Relaxed structures from a DFT study of an N vacancy near the interface of Al2O3 on GaN(0001)

They can include metastable forms and reference structures, such as a clean host or a free molecule. Learned potentials proposed many of the starting structures, and made any amorphous part.

A periodic cell (Al104Ga150H8N149O158, charge +1), relaxed in HSE06:
569
Lattice="11.037 11.47 0 -11.92 11.47 0 -0.3313 -0.3754 23.6772" pbc="T T T"
N -3.619 5.499 0.047
N 0.793 10.089 0.042
N -4.058 16.97 0.044
N 0.352 21.56 0.04
N 2.526 4.007 0.08
N -0.525 4.787 0.13
N -3.178 13.929 0.117
N 8.299 13.929 0.119
N 2.083 15.476 0.078
N -0.965 16.257 0.125
N 0.336 1.689 0.199
N 4.748 6.268 0.174
N -4.518 8.556 0.155
N 6.962 8.557 0.154
N -7.575 9.366 0.188
N 3.904 9.367 0.188
N -5.381 11.644 0.238
N 6.097 11.645 0.238
N -0.105 13.159 0.197
N 4.305 17.738 0.173
N 1.683 7.065 0.263
N -1.435 7.834 0.296
N -2.324 10.891 0.283
N 9.155 10.891 0.282
N 1.242 18.534 0.257
N -1.875 19.304 0.291
Ga -8.934 10.628 0.741
Ga 2.545 10.63 0.741
Ga -6.76 12.955 0.672
Ga 4.716 12.956 0.673
Ga -9.761 13.664 0.697
Ga 1.716 13.667 0.702
Ga -4.564 15.211 0.673
Ga 6.91 15.21 0.674
Ga -7.607 15.941 0.746
Ga -1.005 3.009 0.771
Ga 1.225 5.244 0.798
Ga -1.905 6.006 0.801
Ga -4.926 6.753 0.772
Ga 3.483 7.578 0.817
Ga 0.339 8.361 0.833
Ga -5.812 9.83 0.826
Ga 5.668 9.831 0.825
Ga -0.514 11.34 0.798
Ga -1.444 14.482 0.772
Ga 3.867 15.941 0.75
Ga 0.783 16.714 0.8
Ga -2.342 17.475 0.8
Ga -5.362 18.223 0.77
Ga 3.038 19.046 0.819
Ga -0.1 19.828 0.833
Ga -0.954 22.806 0.797
Ga -2.797 9.088 0.883
Ga 8.686 9.085 0.881
Ga -3.62 12.203 0.852
Ga 7.858 12.201 0.851
N 2.112 2.204 2.675
N -0.976 2.975 2.728
N 4.309 4.494 2.715
N -4.949 6.79 2.734
N 6.532 6.79 2.732
N -8.938 10.625 2.709
N 2.54 10.625 2.71
N -0.525 11.377 2.742
N -6.735 12.915 2.667
N 4.743 12.915 2.666
N 1.671 13.675 2.674
N -1.417 14.445 2.724
N -4.523 15.202 2.676
N 6.954 15.202 2.679
N 3.864 15.963 2.715
N 0.787 16.736 2.744
N -0.966 22.847 2.742
N 1.229 5.266 2.752
N -1.866 6.018 2.758
N 3.439 7.567 2.759
N 0.353 8.334 2.773
N -2.756 9.094 2.808
N 8.724 9.094 2.806
N -5.831 9.858 2.764
N 5.649 9.858 2.764
N -3.632 12.165 2.78
N 7.848 12.164 2.78
N -2.306 17.488 2.752
N 2.995 19.036 2.757
N -0.087 19.803 2.769
Ga 2.555 3.974 3.34
Ga -8.486 12.406 3.34
Ga 2.99 12.411 3.341
Ga -6.275 14.686 3.328
Ga 5.196 14.689 3.331
Ga 0.354 1.696 3.355
Ga -0.541 4.751 3.372
Ga -3.643 5.501 3.358
Ga 4.768 6.277 3.352
Ga 1.676 7.053 3.376
Ga -1.424 7.809 3.386
Ga -4.524 8.572 3.403
Ga 6.959 8.572 3.401
Ga -7.61 9.359 3.371
Ga 3.871 9.364 3.369
Ga 0.796 10.119 3.4
Ga -2.3 10.888 3.397
Ga 9.18 10.885 3.396
Ga -5.411 11.657 3.366
Ga 6.066 11.659 3.365
Ga -0.087 13.171 3.358
Ga -3.192 13.958 3.369
Ga 8.282 13.956 3.368
Ga 2.106 15.449 3.359
Ga -0.977 16.222 3.386
Ga -4.076 16.971 3.357
Ga 4.319 17.746 3.356
Ga 1.231 18.516 3.392
Ga -1.861 19.275 3.387
Ga 0.355 21.583 3.4
N 0.348 1.694 5.318
N 2.546 3.981 5.324
N -3.626 5.517 5.315
N 4.762 6.291 5.31
N 1.667 7.044 5.349
N -1.416 7.808 5.341
N -4.512 8.588 5.348
N 6.968 8.589 5.346
N -7.612 9.358 5.324
N 3.866 9.356 5.324
N 0.785 10.102 5.348
N -2.293 10.881 5.347
N 9.186 10.882 5.346
N -5.402 11.653 5.317
N 6.077 11.653 5.317
N -8.497 12.409 5.304
N 2.983 12.405 5.303
N -0.093 13.161 5.318
N -3.179 13.94 5.327
N 8.302 13.943 5.329
N -6.277 14.696 5.294
N 5.202 14.695 5.294
N 2.099 15.453 5.32
N -0.976 16.218 5.34
N -4.069 16.987 5.311
N 4.318 17.761 5.312
N 1.224 18.512 5.342
N -1.856 19.278 5.339
N 0.344 21.577 5.346
N -0.53 4.751 5.355
Ga 4.328 4.504 5.919
Ga 1.235 5.26 5.888
Ga -4.95 6.797 5.947
Ga 6.538 6.797 5.946
Ga 3.445 7.57 5.946
Ga -6.732 12.918 5.945
Ga 4.744 12.919 5.946
Ga -4.51 15.209 5.948
Ga 6.962 15.208 5.949
Ga 3.872 15.97 5.925
Ga -0.087 -0.088 5.99
Ga 2.102 2.192 5.969
Ga -0.97 2.954 5.973
Ga -1.873 6.031 5.96
Ga -8.047 7.568 5.95
Ga 0.338 8.326 5.983
Ga -2.737 9.096 5.972
Ga 8.748 9.091 5.971
Ga -5.845 9.871 5.957
Ga 5.638 9.871 5.954
Ga -8.934 10.628 5.972
Ga 2.545 10.631 5.972
Ga -0.53 11.387 5.991
Ga 7.848 12.15 5.957
Ga -3.631 12.153 5.96
Ga 1.663 13.672 5.973
Ga -1.41 14.433 5.977
Ga 0.784 16.73 5.986
Ga -2.306 17.493 5.963
Ga -0.096 19.79 5.985
N 2.086 2.226 7.933
N -0.947 2.962 7.939
N -4.062 3.742 7.9
N 4.298 4.521 7.866
N -1.858 6.021 7.915
N -4.934 6.815 7.894
N 6.541 6.814 7.891
N -8.052 7.577 7.9
N 3.419 7.559 7.898
N 0.351 8.287 7.939
N -2.712 9.088 7.924
N -5.848 9.885 7.905
N 5.63 9.877 7.902
N -8.949 10.64 7.922
N 2.532 10.624 7.921
N -11.993 11.381 7.948
N -0.514 11.365 7.949
N -3.628 12.14 7.914
N 7.855 12.142 7.912
N -6.749 12.926 7.893
N 4.733 12.92 7.894
N 1.654 13.668 7.934
N -1.401 14.419 7.939
N -4.513 15.213 7.899
N 3.871 15.983 7.869
N -2.312 17.49 7.914
N -0.093 19.785 7.939
N -3.153 20.562 7.922
N 0.776 16.73 7.958
Ga -2.751 2.45 8.54
Ga 2.579 3.984 8.545
Ga -6.712 6.301 8.488
Ga 4.778 6.303 8.491
Ga -4.503 8.62 8.515
Ga 6.981 8.617 8.513
Ga -7.617 9.368 8.538
Ga 3.864 9.369 8.54
Ga -3.184 13.924 8.537
Ga -6.285 14.702 8.504
Ga 5.189 14.705 8.502
Ga 2.128 15.448 8.542
Ga 0.348 1.665 8.638
Ga -0.636 4.732 8.613
Ga -3.647 5.528 8.56
Ga 1.686 7.063 8.585
Ga -1.418 7.794 8.592
Ga -10.688 10.083 8.613
Ga 0.794 10.083 8.616
Ga -2.286 10.881 8.578
Ga 9.196 10.878 8.577
Ga -5.41 11.674 8.554
Ga 6.069 11.672 8.551
Ga -8.495 12.406 8.585
Ga 2.98 12.402 8.582
Ga -0.092 13.137 8.629
Ga -1.014 16.217 8.577
Ga -4.074 16.999 8.556
Ga 1.236 18.526 8.574
Ga -1.852 19.257 8.583
N -6.695 6.32 10.41
N 4.785 6.323 10.409
N -4.491 8.671 10.446
N 6.99 8.67 10.443
N -6.293 14.73 10.426
N 5.19 14.727 10.426
N -2.735 2.461 10.471
N 2.593 3.988 10.49
N -3.662 5.536 10.518
N 1.697 7.024 10.547
N -1.41 7.754 10.539
N -7.627 9.379 10.477
N 3.852 9.376 10.476
N -2.26 10.887 10.524
N 9.219 10.888 10.523
N -5.436 11.724 10.501
N 6.048 11.72 10.496
N -8.525 12.403 10.535
N 2.956 12.396 10.536
N -3.181 13.929 10.472
N 2.158 15.447 10.502
N -4.106 17.005 10.517
N -1.849 19.224 10.536
N 0.344 1.637 10.626
N -0.601 4.745 10.553
N -10.675 10.019 10.576
N 0.804 10.014 10.576
N -0.096 13.105 10.625
N -1.044 16.215 10.551
N 1.258 18.499 10.557
Ga 1.222 5.22 11.015
Ga -4.528 15.192 11.048
Ga 0.782 16.687 11.004
Ga -4.09 3.72 11.051
Ga 4.384 4.564 11.073
Ga -4.969 6.875 11.07
Ga 6.519 6.876 11.07
Ga -7.987 7.589 11.082
Ga 3.501 7.591 11.084
Ga -2.71 9.115 11.095
Ga 8.776 9.109 11.09
Ga -5.85 9.926 11.061
Ga 5.634 9.925 11.06
Ga -1.446 14.401 11.142
Ga 3.934 16.027 11.071
Ga 2.119 2.212 11.204
Ga -1.007 2.918 11.156
Ga -8.94 10.614 11.208
Ga 2.539 10.616 11.211
Ga -3.64 12.147 11.167
Ga 7.839 12.143 11.166
Ga -6.774 12.996 11.168
Ga 4.707 12.992 11.161
Ga 1.681 13.686 11.204
Ga -1.955 6.034 11.285
Ga 0.333 8.242 11.258
Ga -11.988 11.264 11.298
Ga -0.51 11.272 11.297
Ga -2.384 17.492 11.272
Ga -0.101 19.704 11.252
H -3.601 12.107 12.706
H 7.883 12.119 12.705
O 1.089 5.04 12.836
O -4.883 7.393 12.831
O 6.589 7.399 12.83
O 0.651 16.504 12.834
O -7.586 7.51 12.88
O 3.885 7.513 12.881
O -2.394 8.96 12.919
O -6.148 9.998 12.875
O 5.328 10.003 12.872
O -7.137 13.422 12.934
O 4.363 13.398 12.933
O -4.61 14.842 12.869
O 6.872 14.844 12.869
O 4.318 16.242 12.92
O -7.161 16.251 12.916
O -2.838 20.437 12.918
O 1.839 2.477 13.034
O 1.396 13.933 13.043
O -1.087 3.015 13.079
O -2.439 6.137 13.136
O -0.24 10.705 13.089
O -8.92 10.841 13.091
O 2.556 10.835 13.092
O -1.53 14.478 13.077
O -2.886 17.611 13.131
O -0.683 22.183 13.093
O 0.232 7.85 13.155
O -0.212 19.325 13.161
Al -3.33 7.678 13.669
Al -6.32 14.779 13.746
Al 5.155 14.769 13.744
Al -3.772 19.15 13.663
Al 0.508 3.599 13.796
Al -6.176 8.386 13.805
Al 5.302 8.394 13.806
Al 0.064 15.064 13.788
Al -2.765 2.908 13.891
Al 4.036 6.081 13.914
Al 0.838 6.383 13.949
Al -7.314 10.89 13.943
Al 4.164 10.903 13.94
Al -3.202 14.377 13.885
Al 3.592 17.547 13.912
Al 0.396 17.85 13.94
Al -0.906 9.208 14.072
Al -1.345 20.678 14.069
Al -10.346 11.138 14.313
Al 1.131 11.13 14.313
Al -9.074 13.871 14.518
Al 2.389 13.867 14.533
O -3.265 12.803 14.746
O 8.215 12.803 14.747
O -0.285 5.233 14.83
O 2.436 6.2 14.753
O -4.507 8.625 14.849
O 6.973 8.629 14.848
O -0.731 16.706 14.826
O 1.992 17.671 14.754
Al -2.139 5.742 14.922
Al -2.583 17.213 14.913
O -7.221 9.421 14.975
O 4.259 9.43 14.972
O -6.389 11.946 15.003
O 5.092 11.946 15.011
O 3.679 15.044 15.002
O -7.796 15.059 14.999
O -6.388 6.867 15.052
O 5.088 6.874 15.053
O -1.837 7.627 15.102
O -2.278 19.1 15.1
O 0.423 0.785 15.181
O -2.508 4.027 15.18
O 0.703 9.613 15.231
O -2.035 10.251 15.21
O 9.45 10.255 15.213
O -8.874 12.218 15.214
O -0.022 12.246 15.181
O 2.603 12.212 15.216
O -5.262 14.449 15.219
O 6.221 14.448 15.216
O -2.951 15.497 15.176
O 0.268 21.095 15.234
O 1.362 3.143 15.348
Al -1.775 11.977 15.368
Al 9.708 11.981 15.371
O 0.906 14.611 15.355
Al -4.896 12.644 15.584
Al 6.584 12.643 15.586
O -3.949 5.948 15.664
O -4.394 17.419 15.66
Al -3.512 9.643 15.935
Al 7.972 9.643 15.934
Al -4.976 7.328 16.122
Al 6.506 7.332 16.122
Al -4.018 4.226 16.288
Al -4.459 15.697 16.287
Al 2.433 6.5 16.501
O -4.22 11.096 16.547
O 7.261 11.095 16.548
Al -7.418 12.313 16.496
Al 4.061 12.313 16.5
Al 1.983 17.962 16.503
Al 0.632 1.988 16.637
Al -0.148 5.087 16.636
Al 0.181 13.446 16.639
Al -0.601 16.541 16.63
Al -7.408 9.159 16.663
Al 4.077 9.165 16.661
Al -7.579 15.428 16.729
Al 3.9 15.424 16.729
O -1.147 1.475 16.829
O -8.891 8.217 16.841
O 2.598 8.222 16.838
O -1.594 12.927 16.832
O 0.748 6.539 16.861
Al 0.969 9.067 16.885
O 0.306 17.976 16.883
Al 0.532 20.558 16.888
O -1.743 5.829 16.958
Al -1.868 7.612 17.027
O -2.19 17.298 16.956
Al -2.304 19.08 17.023
O -3.513 8.281 17.079
O 7.971 8.281 17.078
O -5.77 12.905 17.196
O 5.712 12.907 17.199
O -6.153 8.054 17.35
O 5.33 8.059 17.35
O -8.105 13.835 17.288
O 3.374 13.832 17.292
O 3.222 5.214 17.41
O -0.722 8.902 17.439
O -6.002 15.988 17.368
O 5.478 15.984 17.369
O 2.787 16.683 17.41
O -1.156 20.371 17.437
O 0.027 3.581 17.508
O -7.502 10.755 17.458
O 3.98 10.757 17.462
O -0.444 15.034 17.509
O -2.971 3.826 17.77
O -3.415 15.294 17.769
Al -1.932 2.457 18.028
Al -2.364 13.931 18.025
Al -4.773 11.832 18.068
Al 6.704 11.829 18.068
O -10.416 12.873 18.128
O 1.06 12.867 18.124
O 1.542 9.844 18.47
O -9.931 9.853 18.472
Al -2.418 5.359 18.701
O 8.053 12.648 18.75
O -3.425 12.652 18.749
Al -2.86 16.829 18.697
O -1.789 7.212 19
Al -8.622 13.793 18.976
Al 2.856 13.792 18.98
O -2.226 18.686 18.998
Al -6.412 7.683 19.066
Al 5.067 7.684 19.065
Al -1.206 9.317 19.118
Al -1.646 20.783 19.116
O -5.573 10.796 19.247
O 5.906 10.795 19.249
Al 1.088 11.445 19.202
Al -10.39 11.45 19.206
Al -6.031 16.111 19.196
Al 5.447 16.11 19.197
O -0.635 11.029 19.315
O -1.075 22.499 19.31
Al 0.31 3.473 19.38
O 2.137 3.68 19.366
Al 2.925 5.325 19.377
O -6.833 6.014 19.417
O 4.644 6.016 19.416
O -7.739 8.816 19.424
O 3.739 8.816 19.427
O -2.797 10.123 19.372
O 8.684 10.122 19.372
Al -7.391 10.654 19.357
Al 4.088 10.654 19.36
Al -0.134 14.942 19.383
O 1.692 15.15 19.357
Al 2.484 16.793 19.375
O -0.924 2.207 19.495
O -0.774 4.962 19.452
O 1.663 6.645 19.452
O -1.366 13.674 19.5
O -1.216 16.431 19.45
O 1.227 18.116 19.457
O -8.53 12.074 19.601
O 2.946 12.071 19.6
O -3.946 5.201 19.709
Al 1.933 8.449 19.652
Al -2.063 11.978 19.683
Al 9.417 11.977 19.684
O -7.114 14.748 19.676
O 4.364 14.747 19.677
O -4.388 16.673 19.707
Al 1.494 19.919 19.651
Al -0.207 6.668 19.821
Al -0.645 18.137 19.815
O -4.991 8.105 19.945
O 6.487 8.104 19.946
Al -4.37 9.694 19.874
Al 7.111 9.692 19.874
O 0.103 8.502 20.084
O -0.335 19.973 20.081
O -10.342 11.189 21.138
O 1.137 11.184 21.137
O 0.532 3.627 21.314
O 3.044 5.143 21.306
O -7.506 10.623 21.324
O 3.972 10.623 21.325
O 0.092 15.098 21.311
O 2.604 16.608 21.304
O -2.605 12.104 21.415
O 8.875 12.105 21.415
O -5.189 13.572 21.355
O 6.289 13.572 21.356
O 2.032 8.648 21.472
O -9.446 8.652 21.47
O -6.118 16.249 21.538
O 5.361 16.248 21.54
O -2.518 3.86 21.593
O -0.705 6.318 21.562
O -4.24 9.759 21.643
O 7.24 9.759 21.642
O -8.516 13.756 21.553
O 2.96 13.755 21.55
Al -6.682 14.419 21.557
Al 4.795 14.419 21.559
O -2.96 15.331 21.59
O -1.144 17.789 21.557
Al -3.881 5.131 21.652
O -3.464 6.921 21.732
O -6.654 7.644 21.748
O 4.825 7.644 21.75
Al -8.758 11.926 21.674
Al 2.718 11.926 21.675
Al -4.32 16.601 21.651
O -3.904 18.392 21.73
O -1.892 20.734 21.748
O -1.453 9.263 21.751
Al 0.472 9.593 21.768
Al 0.032 21.064 21.767
Al 2.234 3.646 21.859
Al -0.874 4.52 21.919
Al -4.853 8.071 21.892
Al 6.628 8.071 21.892
Al -3.576 13.609 21.907
Al 7.901 13.608 21.909
Al 1.792 15.115 21.862
Al -1.314 15.991 21.917
Al 4.476 5.899 21.987
Al -7.821 9.005 22.008
Al 3.657 9.005 22.007
Al 4.033 17.368 21.987
Al -1.857 7.527 22.146
Al -2.716 10.479 22.14
Al 8.764 10.478 22.139
Al -2.295 18.997 22.143
H -0.02 1.294 22.858
H 1.348 6.717 22.922
H -5.676 11.237 22.896
H 5.802 11.238 22.896
H -0.46 12.765 22.856
H 0.907 18.186 22.916
N -8.828 11.983 23.654
N 2.649 11.984 23.654
N -6.661 14.338 23.658
N 4.816 14.338 23.657
